Relaxed structures: NaBaTa2O6

One point defect at a time was put into NaBaTa2O6: O vacancy (site 2 of 2); Ta vacancy; Na-on-Ta antisite. The perfect cell has 30 atoms. Its lattice was held, and the atoms relaxed.

NaBaTa2O6 (Cmmm), relaxed in r2SCAN:
{"group": "Cmmm", "cell": {"a": 8.037, "b": 8.037, "c": 4.033}, "sites": [["Ba", "2b", 0, 0.5, 0], ["Na", "2a", 0, 0, 0], ["O", "4e", 0.25, 0.25, 0], ["O", "4h", 0.2495, 0.5, 0.5], ["O", "4j", 0, 0.2513, 0.5], ["Ta", "4f", 0.25, 0.25, 0.5]]}

NaBaTa2O6 (Cmmm), relaxed in PBEsol:
{"group": "Cmmm", "cell": {"a": 8.016, "b": 8.016, "c": 4.022}, "sites": [["Ba", "2b", 0, 0.5, 0], ["Na", "2a", 0, 0, 0], ["O", "4e", 0.25, 0.25, 0], ["O", "4h", 0.249, 0.5, 0.5], ["O", "4j", 0, 0.2519, 0.5], ["Ta", "4f", 0.25, 0.25, 0.5]]}

A neutral O vacancy (site 2 of 2) in NaBaTa2O6 (Cmmm), 30-atom cell, relaxed in r2SCAN:
29
Lattice="5.6829 -0.0001 4.033 -0.0001 5.6829 4.033 -5.6828 -5.6828 4.033" pbc="T T T"
O -1.423 -1.423 1.963
Ta 2.82 -0.005 2.011
Ta -0.005 2.82 2.011
Ba -2.839 -2.839 4.038
O -0.01 -2.805 4.033
O -2.805 -0.01 4.033
O 2.782 0.018 4.02
O 0.018 2.782 4.02
Na -0.006 -0.006 4.121
O -1.461 -4.228 6.045
Ta -0.004 -2.844 6.048
O -4.228 -1.461 6.045
Ta -2.844 -0.004 6.048
Ta 2.842 -0.008 6.049
O 4.286 1.423 6.04
Ta -0.008 2.842 6.049
O 1.423 4.286 6.04
O -1.402 -1.402 6.094
O 1.431 -1.432 6.062
O -1.432 1.431 6.062
O 1.434 1.434 6.082
O 0.018 -2.891 8.085
Ba -2.847 -2.847 8.055
O -2.891 0.018 8.085
Na -0.004 -0.004 8.082
Ba 2.84 2.84 8.067
O -1.337 -1.337 10.122
O 1.399 1.399 10.055
Na -0.015 -0.015 11.969

A neutral O vacancy (site 2 of 2) in NaBaTa2O6 (Cmmm), 30-atom cell, relaxed in PBEsol:
29
Lattice="5.6681 -0.0002 4.0219 -0.0002 5.6681 4.0219 -5.668 -5.668 4.0219" pbc="T T T"
O -1.418 -1.418 1.952
Ba -2.829 -2.829 4.026
O -0.013 -2.797 4.022
O -2.797 -0.013 4.022
O 2.768 0.018 4.008
O 0.018 2.768 4.008
Na -0.001 -0.001 4.078
O -1.467 -4.209 6.027
Ta -0.006 -2.839 6.031
O -4.209 -1.467 6.027
O 1.432 -1.436 6.047
Ta -2.839 -0.006 6.031
Ta 2.833 -0.009 6.031
O -1.436 1.432 6.047
O 4.267 1.425 6.023
Ta -0.009 2.833 6.031
Ta 5.656 2.819 6.028
O 1.425 4.267 6.023
Ta 2.819 5.656 6.028
O -1.398 -1.398 6.084
O 1.43 1.43 6.069
Ba -2.842 -2.842 8.03
Na 0.003 0.003 8.041
Ba 2.828 2.828 8.05
O 0.018 -2.889 8.065
O -2.889 0.018 8.065
O 1.394 1.394 10.026
O -1.322 -1.322 10.104
Na -0.006 -0.006 11.972

A neutral Ta vacancy in NaBaTa2O6 (Cmmm), 30-atom cell, relaxed in r2SCAN:
29
Lattice="5.6829 -0.0001 4.033 -0.0001 5.6829 4.033 -5.6828 -5.6828 4.033" pbc="T T T"
Ta 2.85 0.002 2.037
O 1.482 1.316 1.989
O -1.466 -1.457 2.069
Na -0.001 0.445 3.614
O 2.803 -0.021 4.038
Ba 2.764 2.86 4.01
Ba -3.006 -2.839 4.127
O 0.027 2.734 4.218
Na 5.645 0.504 4.378
O -1.445 -4.263 6.031
Ta -0.019 -2.777 6.024
O 1.463 -1.516 5.985
O -1.407 -1.393 5.988
O 4.151 1.281 6.003
O 4.092 4.277 5.989
O -4.109 -1.364 6.053
Ta -2.899 0.015 6.072
Ta 2.813 0.024 6.067
O 1.418 1.401 6.108
O -1.463 1.481 6.081
Ta -0.037 2.844 6.072
O 1.388 4.255 6.096
O -0.029 -2.85 7.885
Ba 3.019 2.85 7.961
O -2.832 0.02 8.055
O 2.829 -0.001 8.063
O -0.012 2.767 8.072
Na -0.028 -0.511 8.613
O 1.433 1.428 10.048

A neutral Ta vacancy in NaBaTa2O6 (Cmmm), 30-atom cell, relaxed in PBEsol:
29
Lattice="5.6681 -0.0002 4.0219 -0.0002 5.6681 4.0219 -5.668 -5.668 4.0219" pbc="T T T"
Ta 2.839 0.003 2.03
O -1.463 -1.447 2.063
Na -0.002 0.441 3.614
O 2.799 -0.019 4.028
Ba 2.753 2.855 3.999
Ba -2.995 -2.832 4.113
O 0.026 2.739 4.194
Na 5.627 0.496 4.363
O -4.188 -4.341 6.004
O -1.441 -4.248 6.015
Ta -0.019 -2.777 6.009
O 1.471 -1.52 5.965
O -4.084 -1.388 6.036
O -1.396 -1.384 5.971
Ta 2.805 0.024 6.05
O 4.137 1.3 5.99
O 4.071 4.247 5.971
Ta -2.886 0.014 6.054
O 1.408 1.4 6.088
O -1.47 1.484 6.059
Ta -0.036 2.839 6.051
O 1.384 4.247 6.082
O -0.021 -2.842 7.875
Ba 3.011 2.845 7.939
O -2.827 0.019 8.034
O 2.816 0 8.042
O -0.014 2.759 8.049
Na -0.024 -0.518 8.595
O 1.421 1.418 10.021

A neutral Na-on-Ta antisite in NaBaTa2O6 (Cmmm), 30-atom cell, relaxed in r2SCAN:
30
Lattice="5.6829 -0.0001 4.033 -0.0001 5.6829 4.033 -5.6828 -5.6828 4.033" pbc="T T T"
Na 0 0 0
Ta 2.841 0 2.017
Na 0 2.841 2.017
O -1.475 -1.475 2.092
O 1.534 1.358 2.083
Na 0.041 0.217 3.695
O 0 -2.841 4.033
O -2.841 0 4.033
O 2.876 -0.032 4.05
Ba 2.841 2.841 4.033
Ba -2.961 -2.845 4.101
O 0.007 2.887 4.211
O -1.412 -4.261 5.987
Ta -0.007 -2.783 6.035
O 1.427 -1.456 6.007
O -1.428 -1.402 6.02
O -4.163 -1.302 6.044
Ta -2.883 0.014 6.047
Ta 2.883 -0.014 6.052
O 4.163 1.302 6.055
O 1.428 1.402 6.079
O -1.427 1.456 6.092
Ta 0.007 2.783 6.064
O 1.412 4.261 6.112
O -0.007 -2.887 7.888
O -2.876 0.032 8.049
Ba 2.961 2.845 7.998
Na -0.041 -0.217 8.404
O -1.534 -1.358 10.016
O 1.475 1.475 10.007

A neutral Na-on-Ta antisite in NaBaTa2O6 (Cmmm), 30-atom cell, relaxed in PBEsol:
30
Lattice="5.6681 -0.0002 4.0219 -0.0002 5.6681 4.0219 -5.668 -5.668 4.0219" pbc="T T T"
Na 0 0 0
Ta 2.834 0 2.011
Na 0 2.834 2.011
O -1.494 -1.496 2.118
O 1.545 1.372 2.146
Na 0.036 0.175 3.73
O 0 -2.834 4.022
O 2.934 -0.05 4.041
O -2.834 0 4.022
Ba 2.834 2.834 4.022
Ba -2.96 -2.836 4.092
O -0.005 2.981 4.2
O -1.407 -4.256 5.934
Ta -0.014 -2.777 6.019
O -1.432 -1.405 6.037
O 1.401 -1.429 6.006
O -4.154 -1.31 5.987
Ta -2.885 0.022 6.03
Ta 2.885 -0.022 6.035
O 1.432 1.405 6.028
Ta 0.014 2.777 6.047
O 4.154 1.31 6.078
O -1.401 1.428 6.059
O 1.407 4.256 6.132
O 0.005 -2.981 7.866
O -2.934 0.05 8.025
Ba 2.96 2.836 7.974
Na -0.036 -0.176 8.336
O -1.545 -1.372 9.92
O 1.494 1.496 9.947
